Relaxed structures: Fm-3m K2SiF6(110) on Fm-3m CdF2(110)

1 cell of K2SiF6(110) on 2 of CdF2(110), with [1-10] along [001]; the film is strained by −3.8% and −3.8% in the plane and +3.8% along its normal. The learned potential PET-MAD placed the film on the substrate, for up to three pairs of terminations. DFT then relaxed up to 6 Å on each side of the interface, with the rest of the substrate held and the rest of the film rigid, and the same atoms of each slab alone.

The interface (20 Cd, 82 F, 14 K and 7 Si atoms), relaxed in r2SCAN+rVV10:
123
Lattice="0 5.3784 0 -7.6063 0 0 0 0 51.84" pbc="T T F"
F -7.603 1.417 6.532
F -3.8 1.417 6.532
F -3.805 3.964 6.526
F -0.002 3.964 6.526
Cd -5.704 2.69 6.723
Cd -1.9 2.69 6.723
Cd -3.804 5.378 8.373
Cd -0.001 5.378 8.373
F -5.705 1.318 8.505
F -1.901 1.318 8.505
F -5.707 4.059 8.508
F -1.903 4.059 8.508
F -3.804 1.342 10.354
F -0.001 1.342 10.354
Cd -5.706 2.689 10.389
Cd -1.903 2.689 10.389
F -3.805 4.034 10.353
F -0.002 4.034 10.353
Cd -3.803 0 12.255
Cd 0 0 12.255
F -5.705 1.345 12.255
F -1.902 1.345 12.255
F -5.705 4.034 12.255
F -1.902 4.034 12.255
F -3.803 1.345 14.156
F 0 1.345 14.156
Cd -5.705 2.689 14.156
Cd -1.902 2.689 14.156
F -3.803 4.034 14.156
F 0 4.034 14.156
Cd -3.803 0 16.058
Cd 0 0 16.058
F -5.705 1.345 16.058
F -1.902 1.345 16.058
F -5.705 4.034 16.058
F -1.902 4.034 16.058
F -3.803 1.345 17.959
F 0 1.345 17.959
Cd -5.705 2.689 17.959
Cd -1.902 2.689 17.959
F -3.803 4.034 17.959
F 0 4.034 17.959
Cd -7.605 5.377 19.846
Cd -3.8 5.377 19.809
F -5.728 1.346 19.866
F -1.874 1.348 19.864
F -5.727 4.031 19.863
F -1.874 4.028 19.864
F -3.799 1.365 21.65
F -3.799 4.005 21.648
F -0.001 1.355 21.787
Cd -5.694 2.685 21.82
Cd -1.907 2.685 21.824
F -7.603 4.012 21.782
Cd -3.799 5.374 23.442
Cd -7.605 5.37 23.555
F -5.58 1.313 23.695
F -2.025 1.319 23.706
F -5.577 4.055 23.692
F -2.017 4.059 23.693
F -7.594 1.173 25.531
F -7.594 4.157 25.521
K -5.566 2.663 26.273
K -1.997 2.662 26.309
F -5.895 5.35 26.694
F -1.665 5.348 26.722
Si -7.582 5.349 26.753
F -7.573 1.174 27.908
F -7.573 4.133 27.896
F -3.788 1.461 28.18
F -3.788 3.845 28.181
F -5.462 2.652 29.417
Si -3.781 2.652 29.389
F -2.098 2.653 29.392
K -5.728 5.341 29.505
K -1.823 5.341 29.505
F -3.771 1.46 30.604
F -3.771 3.843 30.605
F -7.57 1.152 31.165
F -7.586 4.152 31.165
K -1.939 2.646 32.374
K -5.614 2.656 32.378
Si -7.579 5.341 32.375
F -1.658 5.328 32.373
F -5.894 5.354 32.376
F -7.571 1.151 33.586
F -7.588 4.151 33.584
F -3.782 1.462 34.065
F -3.767 3.841 34.066
F -5.461 2.639 35.273
Si -3.776 2.652 35.275
F -2.091 2.665 35.276
K -5.742 5.335 35.274
K -1.811 5.345 35.278
F -3.785 1.461 36.484
F -3.768 3.84 36.487
F -7.57 1.152 36.966
F -7.586 4.152 36.965
K -1.939 2.646 38.175
K -5.614 2.656 38.178
Si -7.579 5.341 38.175
F -1.658 5.328 38.173
F -5.894 5.354 38.176
F -7.571 1.151 39.387
F -7.588 4.151 39.385
F -3.774 1.455 39.949
F -3.777 3.845 39.952
F -5.465 2.648 41.148
Si -3.777 2.65 41.144
K -5.785 5.338 41.134
K -1.771 5.338 41.136
F -2.09 2.651 41.154
F -3.778 1.461 42.359
F -3.78 3.836 42.361
F -7.582 1.142 42.866
F -7.582 4.155 42.866
K -5.669 2.647 44.024
K -1.895 2.649 44.022
Si -7.584 5.338 44.114
F -5.882 5.337 44.065
F -1.68 5.338 44.06
F -7.585 1.178 45.251
F -7.587 4.118 45.25

The strained slab of Fm-3m K2SiF6(110) alone (42 F, 14 K and 7 Si atoms), relaxed in r2SCAN+rVV10:
63
Lattice="0 5.3784 0 -7.6063 0 0 0 0 33.6" pbc="T T F"
F -7.576 1.173 6.857
F -7.576 4.113 6.856
Si -7.574 5.332 7.991
F -5.876 5.332 8.048
K -5.672 2.643 8.065
K -1.869 2.643 8.068
F -1.666 5.333 8.054
F -7.572 1.141 9.241
F -7.572 4.145 9.24
F -3.771 1.454 9.728
F -3.771 3.834 9.729
F -5.457 2.643 10.938
Si -3.77 2.643 10.941
F -2.081 2.643 10.936
K -5.773 5.332 10.941
K -1.765 5.332 10.94
F -3.769 1.447 12.139
F -3.769 3.838 12.141
F -7.562 1.145 12.691
F -7.578 4.144 12.69
K -5.606 2.649 13.903
K -1.931 2.638 13.899
Si -7.571 5.334 13.9
F -5.886 5.347 13.901
F -1.65 5.321 13.898
F -7.563 1.143 15.112
F -7.58 4.144 15.11
F -3.774 1.455 15.59
F -3.759 3.834 15.591
F -5.453 2.631 16.799
Si -3.768 2.644 16.801
F -2.083 2.658 16.801
K -5.734 5.328 16.8
K -1.803 5.338 16.803
F -3.777 1.454 18.01
F -3.76 3.833 18.012
F -7.562 1.145 18.491
F -7.578 4.144 18.491
K -5.606 2.649 19.704
K -1.931 2.638 19.7
Si -7.571 5.334 19.701
F -5.886 5.347 19.701
F -1.65 5.321 19.699
F -7.563 1.143 20.912
F -7.58 4.144 20.91
F -3.766 1.448 21.475
F -3.769 3.838 21.477
F -5.457 2.641 22.673
Si -3.769 2.643 22.67
F -2.082 2.644 22.679
K -5.777 5.33 22.659
K -1.763 5.33 22.661
F -3.77 1.454 23.884
F -3.772 3.829 23.886
F -7.574 1.134 24.392
F -7.574 4.148 24.391
K -5.661 2.64 25.549
K -1.887 2.642 25.547
Si -7.576 5.33 25.639
F -5.874 5.33 25.591
F -1.672 5.331 25.585
F -7.577 1.171 26.776
F -7.579 4.111 26.776
